Relaxed crystal structures

AlMoF6 (R-3), relaxed in r2SCAN+U+rVV10:
{"group": "R-3", "cell": {"a": 4.924, "c": 13.481}, "sites": [["Mo", "3a", 0, 0, 0], ["Al", "3b", 0, 0, 0.5], ["F", "18f", 0.3167, 0.3604, 0.0893]]}

GaMoF6 (R-3), relaxed in r2SCAN+U+rVV10:
{"group": "R-3", "cell": {"a": 4.961, "c": 13.793}, "sites": [["Mo", "3a", 0, 0, 0], ["Ga", "3b", 0, 0, 0.5], ["F", "18f", 0.3226, 0.352, 0.0873]]}

CrMoF6 (R-3), relaxed in r2SCAN+U+rVV10:
{"group": "R-3", "cell": {"a": 4.958, "c": 13.916}, "sites": [["Mo", "3a", 0, 0, 0], ["Cr", "3b", 0, 0, 0.5], ["F", "18f", 0.3233, 0.3495, 0.0867]]}

LiMoF4 (P21/c), relaxed in r2SCAN+U+rVV10:
{"group": "P2_1/c", "cell": {"a": 5.595, "b": 4.734, "c": 5.799, "beta": 113.33}, "sites": [["Mo", "2a", 0, 0, 0], ["Li", "2d", 0.5, 0, 0.5], ["F", "4e", 0.167, 0.2917, 0.8427], ["F", "4e", 0.6655, 0.2742, 0.3371]]}

MgMoF6 (R-3), relaxed in r2SCAN+U+rVV10:
{"group": "R-3", "cell": {"a": 4.99, "c": 13.991}, "sites": [["Mo", "3a", 0, 0, 0], ["Mg", "3b", 0, 0, 0.5], ["F", "18f", 0.2978, 0.3299, 0.084]]}

WMoF6 (R-3), relaxed in r2SCAN+U+rVV10:
{"group": "R-3", "cell": {"a": 5.03, "c": 14.882}, "sites": [["Mo", "3a", 0, 0, 0], ["W", "3b", 0, 0, 0.5], ["F", "18f", 0.3237, 0.3342, 0.0825]]}

AlMoF6 (R32), relaxed in r2SCAN+U+rVV10:
{"group": "R32", "cell": {"a": 4.866, "c": 27.663}, "sites": [["Mo", "6c", 0, 0, 0.1202], ["Al", "6c", 0, 0, 0.37], ["F", "9d", 0.6121, 0, 0], ["F", "9e", 0.6582, 0, 0.5], ["F", "18f", 0.0442, 0.3565, 0.075]]}

AlMoF6 (P21/c), relaxed in r2SCAN+U+rVV10:
{"group": "P2_1/n", "cell": {"a": 5.013, "b": 5.316, "c": 7.328, "beta": 89.62}, "sites": [["Mo", "2c", 0, 0.5, 0], ["Al", "2b", 0.5, 0, 0], ["F", "4e", 0.1204, 0.4711, 0.2682], ["F", "4e", 0.165, 0.2109, 0.5586], ["F", "4e", 0.2049, 0.1736, 0.941]]}
